Relaxed structures: amorphous Si71B21Ca8 oxynitride with 20% N

A learned potential made each cell by melting and quenching, and DFT then relaxed it at 0 K.

A cell of the glass, with its volume free (B8Ca3N12O49Si26), relaxed in r2SCAN+rVV10:
98
Lattice="10.917 0 0 0 10.917 0 0 0 10.917" pbc="T T T"
O 5.04 10.643 0.057
O 9.353 8.363 0.264
Si 1.611 10.438 0.33
Si 5.644 3.342 0.387
O 1.545 6.8 0.697
O 4.295 2.636 0.894
O 10.374 3.869 0.905
Si 2.767 2.117 1.041
O 6.821 2.422 1.148
O 5.799 4.822 1.06
Si 7.029 5.903 1.166
O 0.668 9.421 1.217
N 2.76 0.4 1.282
Si 4.306 10.584 1.536
Si 10.194 8.593 1.634
O 4.254 8.953 1.747
O 8.248 5.056 1.766
B 1.268 7.168 1.987
O 6.99 7.232 2.101
Si 9.535 4.222 2.226
O 2.078 2.751 2.349
Si 7.583 2.014 2.47
N 10.83 7.248 2.484
O 8.961 9.143 2.606
O 8.953 2.769 2.737
O 3.5 4.526 2.847
O 2.302 7.586 2.843
O 4.896 0.281 2.933
Si 3.868 7.992 2.949
Si 7.92 7.999 3.183
B 2.819 3.415 3.264
O 4.693 6.655 3.324
O 10.287 5.005 3.381
N 7.33 0.92 3.615
B 10.253 6.439 3.659
O 8.854 6.941 4.016
Si 3.936 5.453 4.102
O 6.85 8.72 4.157
Si 5.785 0.746 4.272
O 0.139 2.123 4.422
O 4.118 8.798 4.376
N 2.877 3.04 4.644
Ca 9.445 0.774 4.684
O 0.441 9.575 4.783
O 5.362 2.194 4.851
O 2.586 5.927 4.923
O 0.05 6.51 5
Si 5.601 8.984 5.142
O 4.903 4.707 5.157
Si 1.354 2.579 5.288
Ca 2.085 8.286 5.42
Si 4.335 3.209 5.562
Si 1.187 5.572 5.741
N 5.608 10.598 5.652
B 10.793 9.797 5.94
O 0.934 4.025 6.057
O 1.906 1.367 6.232
O 9.501 9.265 6.348
Ca 8.971 7.066 6.381
O 5.779 8.033 6.421
N 8.49 0.781 6.951
N 0.185 10.718 7.01
O 1.288 6.461 7.094
B 5.518 10.895 7.122
B 1.173 0.8 7.225
O 4.265 3.11 7.189
B 7.465 1.624 7.385
N 3.308 7.734 7.364
N 6.084 1.22 7.618
O 7.707 2.998 7.626
Si 9.452 10.531 7.558
Si 4.812 8.269 7.777
B 2.395 6.869 7.919
N 4.824 9.998 8.091
O 7.021 5.443 8.175
O 1.431 1.308 8.444
Si 5.005 2.282 8.423
N 8.553 7.555 8.585
Si 7.279 3.978 8.825
O 5.688 7.573 8.944
Si 7.14 6.842 9.07
O 9.433 9.998 9.083
O 3.97 1.325 9.228
O 2.336 6.397 9.217
O 10.549 2.816 9.45
O 0.261 7.981 9.481
N 5.853 3.298 9.585
Si 9.579 8.429 9.561
Si 4.129 10.646 9.57
Si 0.851 1.843 9.807
O 8.451 4.135 9.948
O 10.821 5.459 9.863
O 2.651 9.962 10.01
Si 0.996 6.646 10.076
Si 10.038 4.113 10.257
O 7.221 6.452 10.622
O 0.473 0.556 10.72
O 1.963 2.645 10.66

A cell of the glass, with its volume free (B8Ca3N12O49Si26), relaxed in r2SCAN+rVV10:
98
Lattice="11.1149 0 0 0 11.1149 0 0 0 11.1149" pbc="T T T"
O 0.295 1.957 0.115
O 5.489 0.201 0.348
O 1.568 7.239 0.519
O 3.385 1.708 0.993
B 0.715 10.03 0.967
Si 5.841 7.555 1.102
O 4.24 7.388 1.229
O 6.354 9.055 1.491
O 1.871 10.672 1.452
O 7.718 0.284 1.627
Si 11.113 2.431 1.628
Si 6.258 10.66 1.643
O 0.16 4.03 1.834
N 11.112 9.11 1.789
O 9.657 1.787 1.945
Si 0.949 7.784 1.926
O 2.571 5.344 2.02
O 6.505 6.368 1.999
Si 2.394 0.942 2.062
Si 3.414 6.682 2.421
O 0.092 6.481 2.487
O 1.133 1.805 2.564
Si 1.063 5.093 2.703
Si 8.414 1.223 2.887
O 2.293 7.758 2.953
O 5.642 11.073 3.047
O 3.229 0.816 3.397
Ca 9.422 7.819 3.397
N 7.61 2.485 3.457
Si 6.185 6.208 3.634
O 4.489 6.5 3.668
O 8.775 0.014 3.95
Si 4.658 0.721 4.086
O 6.229 4.689 4.184
N 1.393 4.959 4.31
N 7.209 7.39 4.267
O 5.165 2.177 4.547
Si 6.548 3.107 4.526
O 10.122 6.378 5.21
O 4.391 10.734 5.224
B 6.83 8.217 5.323
Si 0.263 5.212 5.434
Ca 3.029 6.909 5.527
Si 8.551 10.812 5.529
O 11.08 8.717 5.683
O 1.56 10.907 5.678
N 7.543 9.42 5.824
O 5.602 7.918 6.041
O 6.989 3.13 6.135
O 10.7 3.94 6.132
Si 3.08 10.406 6.13
O 10.033 10.968 6.157
Si 10.747 7.329 6.423
O 2.936 8.851 6.382
Si 0.301 10.189 6.393
O 0.918 6.293 6.613
N 7.464 0.496 6.651
B 6.918 10.282 6.857
Si 7.613 2.097 7.208
O 3.453 0.287 7.371
O 9.184 2.393 7.456
Si 10.088 3.702 7.611
Si 5.634 8.209 7.642
O 9.868 7.485 7.759
O 6.09 9.782 7.833
O 2.439 2.799 8.032
O 0.512 9.909 7.964
O 9.184 4.971 8.077
O 6.698 7.1 8.164
B 1.208 2.491 8.537
O 4.555 3.547 8.532
O 4.298 7.89 8.482
B 3.622 2.537 8.632
B 3.481 0.119 8.71
O 6.961 2.414 8.714
N 0.284 3.603 8.714
O 0.857 1.226 8.869
Si 9.666 6.305 8.887
B 3.203 8.588 8.917
N 1.91 7.966 9.188
Si 1.334 9.614 9.348
N 3.045 9.987 9.276
N 3.872 1.323 9.432
Si 5.901 3.461 9.398
B 0.765 4.784 9.376
Si 6.951 6.463 9.613
O 6.56 4.888 9.681
N 11.073 5.954 9.694
O 2.063 5.126 9.827
O 9.441 0.82 9.861
O 8.514 6.668 9.946
Si 10.989 0.78 10.141
Si 1.456 6.666 10.14
N 0.454 10.323 10.624
O 6.149 7.334 10.673
Ca 7.925 1.682 10.94
O 5.603 2.72 10.852
Si 4.517 1.445 10.999

A cell of the glass, with its volume free (B7Ca3N13O50Si28), relaxed in r2SCAN+rVV10:
101
Lattice="11.1376 0 0 0 11.1376 0 0 0 11.1376" pbc="T T T"
Si 4.888 1.18 0.1
O 3.73 2.313 0.174
O 8.354 7.447 0.231
O 5.985 8.575 0.28
N 6.432 1.513 0.465
N 9.177 0.871 0.556
Ca 3.572 8.424 0.643
N 10.418 3.58 0.795
O 1.931 3.91 0.959
O 4.18 0.006 1.085
Si 0.53 9.925 1.157
B 6.367 9.257 1.424
Si 3.167 3.033 1.507
Si 8.87 8.361 1.49
N 7.702 9.657 1.604
O 1.623 8.915 1.734
N 10.103 9.579 1.738
O 0.814 0.269 1.815
Si 8.904 10.871 1.83
O 4.404 3.825 2.134
B 10.598 3.59 2.238
O 5.366 9.378 2.363
O 2.539 2.022 2.628
Si 4.575 10.788 2.598
O 8.968 7.296 2.69
O 11.027 2.472 2.868
Si 1.079 1.385 3.015
O 10.419 4.701 2.992
O 8.619 0.472 3.262
O 5.417 0.825 3.291
Si 4.662 4.412 3.639
O 3.421 10.342 3.663
O 3.191 5.195 3.825
N 5.998 5.302 3.86
Ca 0.819 9.446 4.089
O 1.057 6.143 4.288
Si 8.801 7.428 4.295
N 0.964 0.766 4.548
Si 10.807 5.264 4.452
O 4.685 3.071 4.629
Si 5.311 1.622 4.719
B 2.28 5.566 4.728
Si 8.158 0.547 4.814
N 7.175 7.643 4.765
O 9.75 8.675 4.782
O 9.517 6.103 4.943
Si 6.119 6.27 5.148
O 6.887 1.527 5.211
Si 3.887 10.366 5.25
O 5.251 9.526 5.424
O 9.425 1.322 5.57
N 7.949 10.208 5.647
O 4.289 0.744 5.666
O 0.075 4.208 5.65
O 4.649 6.86 5.748
Si 6.751 8.983 5.733
Si 11.03 0.827 5.787
O 2.518 9.664 5.868
O 10.857 10.372 6.105
N 2.448 5.365 6.165
Si 9.488 9.515 6.356
O 6.722 5.731 6.622
Si 1.049 4.699 6.902
Si 3.636 6.343 6.911
O 9.987 8.192 7.165
O 6.856 8.32 7.231
O 0.016 1.5 7.343
Si 2.53 9.167 7.441
O 2.762 7.617 7.466
Ca 8.708 1.622 7.762
O 1.592 3.475 7.817
Si 7.058 6.772 7.816
N 0.134 5.721 7.906
O 3.788 10.089 7.93
O 9.05 10.404 7.87
Si 10.062 6.941 8.117
O 4.386 5.808 8.231
O 8.573 6.376 8.26
O 1.242 9.508 8.403
Si 1.073 2.103 8.473
O 2.327 1.088 8.607
B 8.198 10.216 8.918
Si 3.412 0.004 9.104
B 0.35 5.989 9.326
O 7.635 0.277 9.372
B 4.797 6.56 9.377
N 6.268 6.857 9.351
O 7.901 9.058 9.523
O 10.755 7.132 9.626
O 4.743 0.588 9.713
B 1.36 9.828 9.74
O 8.691 2.458 9.937
N 0.336 2.44 10
O 0.971 5.217 10.229
O 2.646 10.155 10.203
O 3.944 6.976 10.285
Si 7.123 7.917 10.386
O 0.363 9.923 10.634
Si 7.754 1.241 10.732
Si 10.002 2.23 10.971
Si 0.727 3.852 11.033

A cell of the glass, with its volume free (B8Ca3N12O49Si26), relaxed in r2SCAN+rVV10:
98
Lattice="11.0947 0 0 0 11.0947 0 0 0 11.0947" pbc="T T T"
O 3.309 1.51 0.065
O 10.673 2.249 0.119
Si 7.06 5.453 0.073
O 8.315 8.664 0.128
Si 9.265 1.486 0.192
B 3.196 0.243 0.396
O 9.491 11.031 0.519
O 8.203 4.509 0.624
N 3.008 10.111 0.627
B 5.616 7.495 0.835
Si 0.476 7.6 0.828
O 2.104 7.559 0.829
O 0.923 4.302 1.119
O 6.513 6.489 1.231
O 0.063 9.087 1.228
Si 8.444 9.928 1.154
O 8.487 2.17 1.499
Si 3.139 8.693 1.471
O 7.055 10.592 1.453
N 4.724 8.058 1.752
O 10.954 6.562 1.912
Si 8.396 3.753 2.032
Si 0.131 5.027 2.348
B 10.642 9.459 2.447
O 9.27 9.539 2.54
O 9.829 4.238 2.572
Ca 7.454 0.812 3.12
N 7.143 4.042 3.103
B 4.58 8.494 3.231
N 3.119 8.912 3.196
B 6.221 3.148 3.499
O 0.385 9.714 3.463
O 0.955 5.04 3.713
N 5.534 2.095 3.854
Si 1.92 9.771 4.049
O 2.27 0.238 4.188
N 5.606 8.494 4.242
O 1.147 2.566 4.472
Ca 6.608 6.17 4.563
Si 0.779 4.058 5.016
N 7.609 10.608 4.953
Si 6.141 9.825 5.139
Si 2.051 1.459 5.246
O 8.828 1.618 5.222
O 10.262 3.973 5.288
Si 4.925 1.527 5.358
O 5.006 10.975 5.369
O 1.674 9.117 5.503
B 8.323 0.382 5.765
N 3.452 2.083 5.86
O 5.461 4.741 5.894
Si 9.199 3.035 5.988
O 7.901 4.008 6.08
O 1.55 4.581 6.279
O 1.057 0.887 6.457
O 6.039 2.117 6.481
O 7.896 7.295 6.503
Si 6.421 3.693 6.64
O 10.399 8.483 6.744
Si 0.95 8.719 6.844
Ca 3.489 4.145 6.939
O 6.475 9.365 6.884
N 8.567 0.164 7.245
O 1.691 7.358 7.291
B 6.91 7.989 7.357
O 9.61 2.646 7.508
Si 9.223 7.641 7.451
O 5.814 7.3 7.816
Si 1.136 0.352 7.965
O 1.193 9.831 7.989
Si 7.478 10.2 7.961
O 9.935 6.423 8.219
Si 9.408 1.263 8.311
O 6.388 3.905 8.264
N 7.997 8.555 8.508
O 3.882 5.966 8.598
Si 2.479 6.876 8.599
O 10.872 0.75 8.761
O 2.415 0.97 8.758
Si 4.791 7.344 9.082
O 6.679 10.959 9.147
O 4.052 3.089 9.16
O 3.353 8.16 9.182
O 1.4 5.936 9.312
Si 10.878 6.046 9.489
Si 5.616 3.378 9.568
B 7.069 1.088 9.7
N 8.467 1.478 9.748
Si 2.837 2.166 9.735
O 1.634 3.189 9.945
O 10.491 4.59 10.05
O 7.857 6.315 10.022
O 6.112 1.947 10.143
Si 7.491 7.9 10.096
N 5.762 7.795 10.422
O 10.804 7.286 10.521
O 5.788 4.571 10.652
Si 0.383 3.589 10.869

A cell of the glass, with its volume free (B8Ca3N12O49Si26), relaxed in r2SCAN+rVV10:
98
Lattice="11.0551 0 0 0 11.0551 0 0 0 11.0551" pbc="T T T"
O 10.652 0.662 0.013
O 0.223 9.158 0.138
Si 10.278 2.176 0.365
O 7.358 4.782 0.428
N 2.46 6.473 0.372
O 10.513 6.943 0.538
Ca 4.024 3.168 0.566
O 4.619 0.836 0.938
Si 7.66 3.232 0.992
O 1.854 10.984 1.033
Si 3.879 6.027 1.075
O 8.675 9.021 1.068
N 7.297 0.153 1.256
O 6.208 2.625 1.484
O 3.479 9.404 1.527
B 7.865 5.208 1.703
Si 6.009 0.996 1.842
B 10.926 6.551 1.766
O 10.603 2.595 1.897
B 2.293 9.985 1.882
O 10.738 5.216 2.024
O 4.581 7.149 2.027
O 6.171 9.169 2.014
O 3.691 4.785 2.207
O 7.737 6.435 2.157
N 8.394 4 2.31
Si 7.768 9.616 2.313
Si 4.69 8.729 2.374
Si 10.045 3.926 2.678
O 0.371 7.349 2.765
O 1.561 9.672 2.977
O 5.627 0.687 3.338
B 8.217 6.932 3.392
N 8.155 8.302 3.526
O 8.513 10.605 3.482
Si 3.299 4.722 3.788
Si 0.825 8.486 3.812
O 1.696 4.751 3.857
O 4.43 9.372 3.864
O 1.627 2.175 4.321
O 3.783 3.227 4.262
N 10.341 3.83 4.348
O 8.719 6.051 4.33
Si 4.801 10.861 4.414
B 2.987 2.098 4.511
O 10.595 9.073 4.619
Si 8.948 9.398 4.574
Si 0.909 3.594 4.708
O 3.827 5.955 4.696
O 1.98 7.915 4.839
N 3.606 0.909 5.012
Si 9.539 5.052 5.32
Si 3.035 7.023 5.676
N 5.545 10.771 5.915
N 8.336 9.451 6.138
O 8.408 4.222 6.177
O 1.275 3.855 6.258
N 10.553 5.901 6.377
O 4.25 7.862 6.402
Si 4.325 0.756 6.564
Si 6.975 10.213 6.717
O 2.239 6.256 6.853
Si 0.925 5.296 6.997
O 5.081 1.919 7.447
O 7.366 0.556 7.546
Ca 9.301 7.538 7.497
B 5.003 8.127 7.478
O 3.108 0.276 7.552
N 6.103 9.067 7.734
Si 8.49 4.138 7.794
Si 6.516 1.746 8.228
O 9.848 3.303 8.224
O 7.221 3.201 8.301
O 8.237 5.603 8.424
O 1.306 2.142 8.481
O 0.935 4.786 8.569
Si 2.28 0.897 8.788
O 4.786 7.544 8.813
Si 0.268 3.351 8.902
Si 5.712 8.836 9.356
O 1.455 10.761 9.479
Ca 6.42 5.828 9.71
O 0.82 7.399 9.678
O 9.578 8.187 9.765
N 6.243 1.243 9.878
O 3.483 1.367 9.856
O 8.327 10.515 9.941
O 4.816 9.972 10.079
O 6.957 8.249 10.233
Si 4.786 0.506 10.395
O 0.098 3.196 10.509
B 1.722 6.878 10.456
B 10.805 7.935 10.618
Si 8.428 9.004 10.564
Si 7.701 0.717 10.778
Si 0.765 10.615 10.947
O 4.748 5.19 11.047
N 8.58 2.21 11.052

A cell of the glass, with its volume free (B8Ca3N12O49Si26), relaxed in r2SCAN+rVV10:
98
Lattice="11.0582 0 0 0 11.0582 0 0 0 11.0582" pbc="T T T"
O 6.176 9.149 0.272
O 10.958 4.206 0.532
O 2.773 4.761 0.543
O 8.184 4.382 0.627
O 10.639 7.482 0.6
O 1.273 9.153 0.634
Si 7.748 8.832 0.658
Si 5.359 10.518 0.72
Si 2.398 10.259 0.757
O 7.921 1.837 0.973
O 8.498 10.234 1.039
B 0.629 8.105 1.21
O 3.898 9.837 1.183
N 1.788 0.698 1.274
Si 7.813 0.425 1.813
Si 8.262 3.255 1.76
O 7.74 7.757 1.849
O 6.239 0.048 1.996
O 4.489 3.528 2.009
Si 0.026 4.038 2.139
Si 2.977 4.223 2.281
N 1.503 3.193 2.352
O 9.708 3.24 2.519
O 3.244 5.882 2.516
O 1.042 7.761 2.452
Si 1.562 1.508 2.775
O 7.103 3.488 2.825
O 0.065 5.405 3.005
O 8.674 0.787 3.131
Si 5.558 3.57 3.303
Si 8.141 7.931 3.438
O 2.921 1.068 3.515
Si 0.088 6.955 3.501
O 9.719 7.646 3.479
N 0.207 0.95 3.708
B 9.818 0.796 3.836
Si 4.036 6.163 3.921
O 5.381 2.081 4.006
N 5.452 5.171 3.952
O 7.662 9.337 3.963
O 3.133 3.851 4.121
N 5.081 7.525 4.115
B 6.149 6.433 4.155
O 7.477 6.651 4.233
Si 4.242 0.971 4.402
O 4.711 10.443 4.404
O 0.68 7.223 4.965
Si 4.558 8.908 5.006
B 0.141 0.397 5.095
O 9.741 0.423 5.199
N 2.967 5.961 5.208
B 2.963 4.525 5.306
O 2.986 8.598 5.372
Si 2.087 7.27 5.77
Ca 7.853 10.299 5.806
O 3.835 1.41 5.883
N 0.975 10.937 6.026
O 9.035 8.431 6.317
O 5.401 9.018 6.428
O 3.016 3.961 6.572
B 8.454 7.535 6.947
N 5.366 5.362 7.144
B 1.258 10.314 7.111
O 1.71 7.169 7.321
Si 4.29 1.325 7.393
O 5.608 0.334 7.463
Si 4.23 4.303 7.62
N 7.735 6.859 7.857
Si 5.376 9.818 7.855
O 4.741 2.739 8.04
O 3.069 0.669 8.192
N 1.714 9.681 8.23
Si 6.463 5.669 8.311
O 6.788 9.383 8.517
Si 1.433 8.012 8.686
O 4.11 9.636 8.82
B 2.902 10.446 8.791
O 10.889 7.865 9.042
Si 7.21 7.937 9.128
O 3.702 4.724 9.186
N 7.014 4.448 9.309
O 1.138 4.169 9.402
O 5.935 6.953 9.468
O 9.503 3.341 9.582
O 9.478 5.82 9.912
O 2.365 7.516 9.866
Si 8.47 4.545 10.07
Si 10.982 3.402 10.181
Si 2.571 4.098 10.152
Si 9.909 7.337 10.208
O 2.471 10.901 10.241
O 0.438 1.845 10.275
Ca 5.599 2.693 10.308
N 8.414 8.194 10.291
O 2.969 2.506 10.414
O 5.242 0.594 10.695
Si 1.886 1.345 10.765
Ca 4.044 6.812 10.882
